Relaxed structures from a DFT study of Cu on Ge's site at the 30° Shockley partial in Ge (Fd-3m)

They can include metastable forms and reference structures, such as a clean host or a free molecule. Learned potentials proposed many of the starting structures, and made any amorphous part.

The defect in the dipole's cell (CuGe575, charge -1), relaxed in r2SCAN:
576
Lattice="21.4749 -19.7064 0.976 20.3655 19.7064 -0.8394 0 0 16.0607" pbc="T T T"
Ge 12.515 9.427 -0.337
Ge 28.796 10.213 -0.251
Ge 17.229 6.147 -0.16
Ge 26.531 6.936 -0.16
Ge 26.489 9.389 -0.185
Ge 14.853 10.244 -0.213
Ge 14.875 12.718 -0.189
Ge 17.28 3.688 -0.091
Ge 24.26 3.676 -0.063
Ge 24.213 6.13 -0.123
Ge 19.553 6.958 -0.129
Ge 19.531 9.417 -0.146
Ge 21.853 10.23 -0.14
Ge 21.855 12.689 -0.112
Ge 17.218 13.522 -0.124
Ge 24.172 13.506 -0.137
Ge 24.204 15.964 -0.072
Ge 21.951 2.86 -0.046
Ge 17.272 15.985 -0.045
Ge 19.614 16.81 -0.021
Ge 19.744 -0.416 0.086
Ge 15.197 0.405 0.073
Ge 22.042 0.404 0.065
Ge 12.933 -0.431 0.154
Ge 12.969 -2.903 0.287
Ge 26.891 -2.859 0.269
Ge 29.328 -6.947 0.425
Ge 10.75 -6.307 0.461
Ge 31.661 -6.084 0.526
Ge 10.74 -3.9 0.46
Ge 31.664 -3.587 0.464
Ge 8.421 -7.052 0.6
Ge 6.141 -2.902 0.706
Ge 34.027 -2.802 0.869
Ge 6.2 -0.414 0.881
Ge 3.943 0.424 0.978
Ge 41.28 -0.423 1.113
Ge 38.993 0.422 1.173
Ge 4.229 2.884 1.202
Ge 34.212 -0.34 1.348
Ge 6.599 3.686 1.282
Ge 6.649 6.154 1.368
Ge 34.52 3.769 1.451
Ge 34.611 6.207 1.531
Ge 8.998 6.942 1.58
Ge 11.347 10.275 1.641
Ge 32.178 3.16 1.699
Ge 13.714 6.138 1.747
Ge 30.042 6.904 1.747
Ge 29.975 9.373 1.726
Ge 9.598 -0.657 1.796
Ge 11.433 2.81 1.754
Ge 13.754 3.671 1.833
Ge 27.719 6.108 1.833
Ge 16.043 6.962 1.83
Ge 16.03 9.428 1.807
Ge 25.327 10.213 1.827
Ge 25.319 12.665 1.849
Ge 18.462 2.863 1.941
Ge 25.455 2.862 1.941
Ge 20.776 3.679 1.948
Ge 27.778 3.654 1.932
Ge 20.724 6.135 1.887
Ge 23.042 6.947 1.88
Ge 23.012 9.402 1.863
Ge 18.361 10.239 1.857
Ge 18.373 12.702 1.887
Ge 20.702 13.517 1.905
Ge 30.092 -0.363 2.037
Ge 25.547 0.404 2.023
Ge 20.748 15.977 1.979
Ge 23.073 16.803 1.959
Ge 16.286 -0.419 2.134
Ge 23.25 -0.419 2.059
Ge 11.747 0.381 2.134
Ge 18.586 0.408 2.093
Ge 18.746 -16.81 2.187
Ge 21.075 -15.986 2.169
Ge 21.139 -13.527 2.243
Ge 21.069 -3.69 2.208
Ge 16.421 -2.876 2.225
Ge 23.38 -2.874 2.214
Ge 16.539 -12.679 2.292
Ge 23.466 -12.709 2.261
Ge 16.534 -10.231 2.328
Ge 23.483 -10.247 2.294
Ge 18.842 -9.415 2.288
Ge 25.812 -9.431 2.342
Ge 18.817 -6.962 2.277
Ge 25.801 -6.966 2.323
Ge 14.174 -6.168 2.346
Ge 21.127 -6.146 2.267
Ge 14.129 -3.713 2.292
Ge 28.091 -3.67 2.32
Ge 32.199 0.784 2.323
Ge 28.13 -6.138 2.402
Ge 9.582 -3.015 2.435
Ge 30.412 -2.795 2.396
Ge 30.493 -10.277 2.51
Ge 11.903 -9.47 2.457
Ge 11.884 -7.029 2.479
Ge 32.838 -6.942 2.571
Ge 7.261 -6.23 2.617
Ge 7.278 -3.788 2.658
Ge 35.182 -6.142 2.781
Ge 7.576 0.372 2.804
Ge 35.218 -3.666 2.865
Ge 37.594 -2.884 2.945
Ge 2.825 -0.429 2.979
Ge 0.54 0.417 3.037
Ge 37.861 -0.424 3.171
Ge 35.602 0.426 3.269
Ge 7.799 2.821 3.271
Ge 35.643 2.91 3.427
Cu 31.058 3.808 3.621
Ge 10.177 6.081 3.624
Ge 33.477 7.046 3.555
Ge 10.171 3.583 3.687
Ge 31.263 6.096 3.738
Ge 12.512 6.941 3.726
Ge 12.515 9.427 3.679
Ge 28.806 10.211 3.736
Ge 26.536 6.943 3.83
Ge 26.494 9.396 3.82
Ge 14.851 10.249 3.8
Ge 14.868 12.725 3.825
Ge 29 2.809 3.919
Ge 14.95 2.854 3.885
Ge 17.273 3.68 3.926
Ge 24.269 3.673 3.938
Ge 17.222 6.141 3.855
Ge 24.222 6.129 3.882
Ge 19.548 6.955 3.884
Ge 19.53 9.415 3.866
Ge 21.852 10.23 3.872
Ge 21.862 12.69 3.899
Ge 17.21 13.526 3.897
Ge 24.182 13.507 3.872
Ge 24.225 15.967 3.935
Ge 28.837 0.374 4.009
Ge 21.961 2.861 3.963
Ge 17.258 15.989 3.978
Ge 19.598 16.81 4
Ge 26.597 -0.462 4.083
Ge 19.796 -0.411 4.09
Ge 15.073 0.401 4.123
Ge 22.094 0.407 4.067
Ge 22.211 -16.817 4.167
Ge 17.597 -15.975 4.215
Ge 24.553 -15.988 4.193
Ge 17.598 -3.689 4.233
Ge 24.546 -3.719 4.246
Ge 19.9 -2.866 4.205
Ge 12.765 -0.457 4.233
Ge 17.67 -13.519 4.286
Ge 24.62 -13.527 4.273
Ge 19.985 -12.705 4.261
Ge 26.96 -12.715 4.341
Ge 19.992 -10.247 4.294
Ge 15.386 -9.406 4.347
Ge 22.31 -9.434 4.299
Ge 15.356 -6.962 4.341
Ge 22.286 -6.978 4.285
Ge 24.605 -6.17 4.315
Ge 17.659 -6.141 4.287
Ge 12.971 -2.906 4.309
Ge 26.854 -2.894 4.289
Ge 13.092 -10.239 4.432
Ge 26.987 -10.244 4.366
Ge 29.332 -6.944 4.439
Ge 29.325 -9.428 4.488
Ge 10.703 -6.181 4.485
Ge 31.668 -6.085 4.537
Ge 10.684 -3.717 4.492
Ge 31.677 -3.589 4.47
Ge 8.415 -7.042 4.602
Ge 6.185 -2.932 4.71
Ge 6.397 -0.463 4.825
Ge 34.048 -2.806 4.868
Ge 4.095 0.404 4.941
Ge 32.249 0.783 4.906
Ge 34.377 -0.35 5.248
Ge 41.214 -0.422 5.168
Ge 38.927 0.423 5.237
Ge 4.251 2.875 5.203
Ge 6.614 3.677 5.276
Ge 34.5 3.805 5.443
Ge 6.658 6.149 5.372
Ge 34.617 6.235 5.543
Ge 32.141 3.162 5.577
Ge 9.004 6.941 5.589
Ge 30.012 6.958 5.693
Ge 29.96 9.409 5.731
Ge 11.347 10.277 5.656
Ge 11.403 2.792 5.784
Ge 27.722 3.654 5.84
Ge 13.703 6.126 5.767
Ge 27.706 6.114 5.82
Ge 16.036 6.954 5.844
Ge 16.028 9.422 5.818
Ge 25.325 10.211 5.835
Ge 30.254 -0.342 5.909
Ge 13.737 3.653 5.853
Ge 20.725 6.136 5.897
Ge 23.042 6.946 5.884
Ge 23.01 9.401 5.874
Ge 18.361 10.233 5.869
Ge 18.378 12.696 5.896
Ge 25.312 12.662 5.867
Ge 20.707 13.515 5.914
Ge 18.466 2.865 5.952
Ge 25.42 2.86 5.962
Ge 20.779 3.679 5.957
Ge 20.757 15.976 5.984
Ge 23.084 16.804 5.963
Ge 16.324 -0.42 6.1
Ge 23.217 -0.422 6.114
Ge 18.614 0.41 6.075
Ge 25.504 0.403 6.086
Ge 18.731 -16.809 6.203
Ge 21.064 -15.983 6.188
Ge 21.064 -3.692 6.228
Ge 16.426 -2.877 6.232
Ge 23.373 -2.876 6.232
Ge 21.133 -13.524 6.262
Ge 16.55 -12.672 6.317
Ge 23.461 -12.703 6.281
Ge 16.535 -10.226 6.346
Ge 23.483 -10.241 6.311
Ge 18.843 -9.414 6.309
Ge 18.814 -6.961 6.299
Ge 25.807 -6.959 6.338
Ge 21.124 -6.147 6.287
Ge 14.135 -3.715 6.313
Ge 28.105 -3.655 6.332
Ge 11.572 0.355 6.257
Ge 11.901 -9.47 6.443
Ge 25.814 -9.426 6.362
Ge 11.888 -7.033 6.445
Ge 14.18 -6.17 6.354
Ge 28.14 -6.128 6.417
Ge 30.439 -2.778 6.397
Ge 30.495 -10.278 6.524
Ge 32.835 -6.941 6.589
Ge 7.253 -6.235 6.632
Ge 9.548 -3.004 6.582
Ge 7.255 -3.796 6.704
Ge 35.177 -6.139 6.799
Ge 35.211 -3.661 6.889
Ge 2.893 -0.426 6.934
Ge 7.389 0.41 6.927
Ge 37.576 -2.874 6.97
Ge 0.606 0.417 7.004
Ge 37.723 -0.402 7.229
Ge 9.527 -0.651 7.257
Ge 35.416 0.468 7.342
Ge 7.763 2.844 7.304
Ge 35.604 2.936 7.441
Ge 10.169 6.086 7.642
Ge 33.43 7.008 7.574
Ge 10.153 3.591 7.707
Ge 31.136 3.711 7.729
Ge 31.128 6.171 7.717
Ge 12.508 6.942 7.742
Ge 12.516 9.427 7.692
Ge 28.783 10.233 7.741
Ge 26.521 6.94 7.826
Ge 26.484 9.392 7.83
Ge 14.854 10.245 7.812
Ge 14.876 12.718 7.832
Ge 29.065 0.452 7.945
Ge 14.965 2.855 7.897
Ge 28.848 2.9 7.886
Ge 17.28 3.688 7.938
Ge 17.229 6.147 7.868
Ge 24.206 6.131 7.894
Ge 19.553 6.958 7.897
Ge 19.53 9.417 7.881
Ge 21.852 10.23 7.885
Ge 21.855 12.689 7.916
Ge 17.219 13.522 7.904
Ge 24.172 13.506 7.888
Ge 21.941 2.859 7.983
Ge 24.244 3.677 7.954
Ge 17.275 15.984 7.98
Ge 24.204 15.964 7.955
Ge 19.617 16.809 8.007
Ge 19.742 -0.417 8.12
Ge 26.761 -0.409 8.063
Ge 15.198 0.405 8.104
Ge 22.039 0.403 8.098
Ge 22.227 -16.817 8.171
Ge 17.582 -15.976 8.225
Ge 24.568 -15.991 8.195
Ge 19.887 -2.872 8.223
Ge 12.933 -0.431 8.184
Ge 17.669 -13.519 8.31
Ge 24.627 -13.53 8.28
Ge 19.986 -12.703 8.282
Ge 19.997 -10.243 8.311
Ge 22.317 -9.425 8.316
Ge 22.3 -6.965 8.3
Ge 17.639 -6.149 8.305
Ge 24.622 -6.148 8.329
Ge 17.585 -3.693 8.251
Ge 24.567 -3.689 8.259
Ge 12.969 -2.902 8.317
Ge 26.888 -2.86 8.299
Ge 26.968 -12.724 8.35
Ge 13.053 -10.251 8.449
Ge 26.989 -10.252 8.379
Ge 15.362 -9.428 8.365
Ge 15.334 -6.978 8.36
Ge 29.326 -9.432 8.503
Ge 29.329 -6.947 8.456
Ge 10.748 -6.306 8.49
Ge 10.74 -3.899 8.49
Ge 31.664 -3.586 8.492
Ge 8.415 -7.038 8.612
Ge 31.662 -6.084 8.556
Ge 6.141 -2.901 8.732
Ge 34.035 -2.824 8.905
Ge 6.2 -0.414 8.908
Ge 3.943 0.424 9.006
Ge 41.284 -0.424 9.137
Ge 38.998 0.421 9.194
Ge 4.23 2.883 9.229
Ge 6.6 3.684 9.311
Ge 34.256 -0.375 9.37
Ge 6.65 6.152 9.398
Ge 34.555 3.774 9.515
Ge 34.583 6.213 9.564
Ge 8.999 6.94 9.61
Ge 29.958 7.022 9.715
Ge 29.942 9.455 9.733
Ge 11.348 10.273 9.67
Ge 9.597 -0.656 9.825
Ge 11.433 2.81 9.783
Ge 32.256 2.997 9.753
Ge 13.715 6.139 9.777
Ge 27.671 6.151 9.842
Ge 16.031 9.429 9.836
Ge 25.324 10.215 9.848
Ge 13.754 3.672 9.863
Ge 27.703 3.697 9.905
Ge 20.721 6.137 9.915
Ge 23.038 6.95 9.902
Ge 16.044 6.963 9.859
Ge 23.009 9.404 9.89
Ge 18.363 10.239 9.886
Ge 18.375 12.702 9.916
Ge 25.317 12.667 9.875
Ge 20.704 13.515 9.934
Ge 30.08 -0.391 10.041
Ge 18.457 2.865 9.972
Ge 25.411 2.866 9.967
Ge 20.769 3.68 9.978
Ge 20.75 15.975 10.008
Ge 23.075 16.801 9.989
Ge 23.251 -0.416 10.094
Ge 18.583 0.409 10.125
Ge 25.551 0.41 10.052
Ge 18.747 -16.812 10.203
Ge 21.076 -15.986 10.191
Ge 21.068 -3.69 10.24
Ge 23.38 -2.871 10.245
Ge 16.285 -0.419 10.166
Ge 11.746 0.382 10.164
Ge 21.142 -13.527 10.275
Ge 16.526 -12.686 10.332
Ge 23.468 -12.71 10.293
Ge 23.484 -10.247 10.326
Ge 18.838 -9.419 10.321
Ge 18.814 -6.965 10.309
Ge 21.126 -6.146 10.298
Ge 14.128 -3.711 10.323
Ge 28.084 -3.678 10.35
Ge 16.42 -2.875 10.256
Ge 16.527 -10.236 10.361
Ge 25.812 -9.433 10.374
Ge 25.8 -6.968 10.354
Ge 14.173 -6.165 10.377
Ge 28.128 -6.144 10.435
Ge 30.403 -2.816 10.428
Ge 32.232 0.638 10.381
Ge 30.495 -10.279 10.54
Ge 11.897 -9.461 10.486
Ge 11.883 -7.023 10.511
Ge 9.58 -3.013 10.464
Ge 32.841 -6.946 10.6
Ge 7.258 -6.226 10.64
Ge 7.276 -3.786 10.685
Ge 35.19 -6.158 10.809
Ge 7.574 0.369 10.835
Ge 35.235 -3.69 10.894
Ge 37.605 -2.892 10.975
Ge 2.826 -0.431 11.008
Ge 0.541 0.414 11.066
Ge 37.887 -0.433 11.198
Ge 35.631 0.405 11.296
Ge 7.798 2.819 11.302
Ge 35.702 2.89 11.462
Ge 33.432 7.011 11.595
Ge 10.17 3.582 11.717
Ge 31.095 3.889 11.702
Ge 10.177 6.08 11.654
Ge 31.093 6.295 11.727
Ge 12.516 9.426 11.709
Ge 12.513 6.94 11.756
Ge 14.853 10.245 11.832
Ge 28.79 10.24 11.771
Ge 14.949 2.856 11.916
Ge 28.867 2.893 11.906
Ge 17.223 6.144 11.886
Ge 24.205 6.137 11.913
Ge 19.55 6.956 11.916
Ge 26.513 6.962 11.861
Ge 19.53 9.416 11.898
Ge 26.483 9.412 11.851
Ge 21.854 10.23 11.904
Ge 14.871 12.719 11.859
Ge 21.862 12.69 11.931
Ge 17.213 13.521 11.928
Ge 24.184 13.504 11.904
Ge 28.907 0.421 12.031
Ge 21.949 2.863 11.996
Ge 17.271 3.682 11.957
Ge 24.251 3.681 11.972
Ge 17.263 15.984 12.011
Ge 24.225 15.965 11.967
Ge 19.603 16.807 12.031
Ge 19.794 -0.413 12.12
Ge 26.641 -0.411 12.113
Ge 22.092 0.408 12.099
Ge 22.214 -16.819 12.191
Ge 17.636 -15.977 12.243
Ge 24.556 -15.99 12.22
Ge 19.896 -2.869 12.236
Ge 15.071 0.403 12.153
Ge 17.674 -13.52 12.318
Ge 24.623 -13.528 12.303
Ge 19.989 -12.702 12.291
Ge 19.996 -10.243 12.325
Ge 22.316 -9.426 12.329
Ge 22.294 -6.967 12.315
Ge 24.616 -6.153 12.345
Ge 17.651 -6.149 12.318
Ge 17.594 -3.695 12.263
Ge 24.561 -3.694 12.277
Ge 12.969 -2.903 12.339
Ge 26.876 -2.86 12.317
Ge 12.764 -0.455 12.263
Ge 26.962 -12.716 12.37
Ge 26.989 -10.246 12.396
Ge 15.368 -9.423 12.379
Ge 15.346 -6.973 12.372
Ge 13.069 -10.265 12.462
Ge 29.327 -9.431 12.518
Ge 29.335 -6.947 12.469
Ge 10.7 -6.176 12.516
Ge 10.682 -3.713 12.523
Ge 31.684 -3.596 12.503
Ge 8.407 -7.023 12.636
Ge 31.673 -6.09 12.567
Ge 6.186 -2.938 12.743
Ge 34.074 -2.848 12.901
Ge 6.396 -0.467 12.858
Ge 32.308 0.632 12.94
Ge 4.094 0.402 12.973
Ge 41.221 -0.426 13.2
Ge 4.249 2.873 13.234
Ge 34.447 -0.416 13.283
Ge 38.935 0.417 13.272
Ge 6.612 3.676 13.307
Ge 6.658 6.147 13.402
Ge 34.588 3.776 13.485
Ge 32.295 2.987 13.578
Ge 34.594 6.213 13.575
Ge 9.004 6.939 13.62
Ge 11.347 10.274 13.687
Ge 11.402 2.792 13.815
Ge 13.703 6.126 13.798
Ge 29.961 7.018 13.778
Ge 29.946 9.45 13.772
Ge 13.736 3.654 13.885
Ge 27.709 3.697 13.917
Ge 20.726 6.137 13.932
Ge 27.671 6.151 13.866
Ge 23.044 6.948 13.926
Ge 16.036 6.955 13.877
Ge 16.028 9.422 13.852
Ge 23.011 9.402 13.91
Ge 18.362 10.233 13.902
Ge 25.326 10.211 13.878
Ge 18.379 12.695 13.93
Ge 25.313 12.662 13.904
Ge 20.708 13.514 13.947
Ge 30.265 -0.36 13.962
Ge 18.464 2.866 13.984
Ge 25.415 2.868 13.988
Ge 20.777 3.681 13.993
Ge 20.758 15.974 14.017
Ge 23.085 16.803 13.996
Ge 16.323 -0.42 14.13
Ge 23.225 -0.417 14.141
Ge 18.612 0.411 14.104
Ge 25.515 0.412 14.119
Ge 18.757 -16.815 14.235
Ge 21.081 -15.985 14.217
Ge 21.139 -13.525 14.291
Ge 16.533 -12.683 14.34
Ge 23.464 -12.703 14.309
Ge 23.485 -10.241 14.34
Ge 18.839 -9.418 14.337
Ge 18.813 -6.964 14.329
Ge 21.125 -6.146 14.316
Ge 14.134 -3.714 14.343
Ge 21.066 -3.69 14.258
Ge 16.425 -2.876 14.262
Ge 23.377 -2.871 14.263
Ge 11.571 0.355 14.288
Ge 16.529 -10.234 14.375
Ge 25.815 -9.425 14.39
Ge 25.808 -6.959 14.368
Ge 14.179 -6.168 14.384
Ge 28.139 -6.131 14.445
Ge 28.103 -3.659 14.361
Ge 30.436 -2.796 14.427
Ge 11.9 -9.467 14.476
Ge 11.888 -7.031 14.474
Ge 30.495 -10.28 14.555
Ge 32.836 -6.944 14.622
Ge 9.547 -3.003 14.614
Ge 7.255 -6.24 14.677
Ge 7.256 -3.8 14.742
Ge 35.18 -6.15 14.837
Ge 35.216 -3.678 14.933
Ge 37.579 -2.879 15.002
Ge 2.892 -0.428 14.967
Ge 0.605 0.415 15.039
Ge 7.388 0.409 14.959
Ge 9.526 -0.65 15.29
Ge 37.73 -0.409 15.266
Ge 7.761 2.844 15.335
Ge 35.428 0.459 15.391
Ge 35.657 2.928 15.486
Ge 31.179 3.676 15.649
Ge 33.435 7.001 15.611
Ge 10.151 3.591 15.739
Ge 10.168 6.086 15.674
Ge 31.143 6.137 15.722
Ge 12.507 6.941 15.774
Ge 14.965 2.854 15.928
Ge 28.884 2.901 15.919
Ge 29.075 0.452 15.99
Ge 26.768 -0.407 16.095
Ge 22.228 -16.818 16.207
Ge 24.568 -15.992 16.228
Ge 17.615 -15.979 16.259
Ge 17.672 -13.52 16.332
Ge 24.627 -13.53 16.311
Ge 19.987 -12.702 16.306
Ge 19.999 -10.243 16.339
Ge 22.318 -9.424 16.344
Ge 22.301 -6.964 16.329
Ge 17.64 -6.149 16.334
Ge 17.586 -3.693 16.279
Ge 24.57 -3.687 16.29
Ge 19.888 -2.871 16.252
Ge 26.967 -12.724 16.38
Ge 26.989 -10.252 16.409
Ge 15.362 -9.429 16.394
Ge 15.335 -6.979 16.389
Ge 24.623 -6.147 16.358
Ge 13.055 -10.257 16.477
Ge 29.325 -9.432 16.532
